Relaxed crystal structures

Mg4TeS3 (Pm-3m), relaxed in r2SCAN:
{"group": "Pm-3m", "cell": {"a": 5.428}, "sites": [["Mg", "1a", 0, 0, 0], ["Mg", "3c", 0, 0.5, 0.5], ["Te", "1b", 0.5, 0.5, 0.5], ["S", "3d", 0.5, 0, 0]]}

Mg4Te3Se (Pm-3m), relaxed in r2SCAN:
{"group": "Pm-3m", "cell": {"a": 5.845}, "sites": [["Mg", "1a", 0, 0, 0], ["Mg", "3c", 0, 0.5, 0.5], ["Se", "1b", 0.5, 0.5, 0.5], ["Te", "3d", 0.5, 0, 0]]}

Ca4SeS3 (Pm-3m), relaxed in r2SCAN:
{"group": "Pm-3m", "cell": {"a": 5.759}, "sites": [["Ca", "1a", 0, 0, 0], ["Ca", "3c", 0, 0.5, 0.5], ["Se", "1b", 0.5, 0.5, 0.5], ["S", "3d", 0.5, 0, 0]]}

Ca4TeS3 (Pm-3m), relaxed in r2SCAN:
{"group": "Pm-3m", "cell": {"a": 5.898}, "sites": [["Ca", "1a", 0, 0, 0], ["Ca", "3c", 0, 0.5, 0.5], ["Te", "1b", 0.5, 0.5, 0.5], ["S", "3d", 0.5, 0, 0]]}
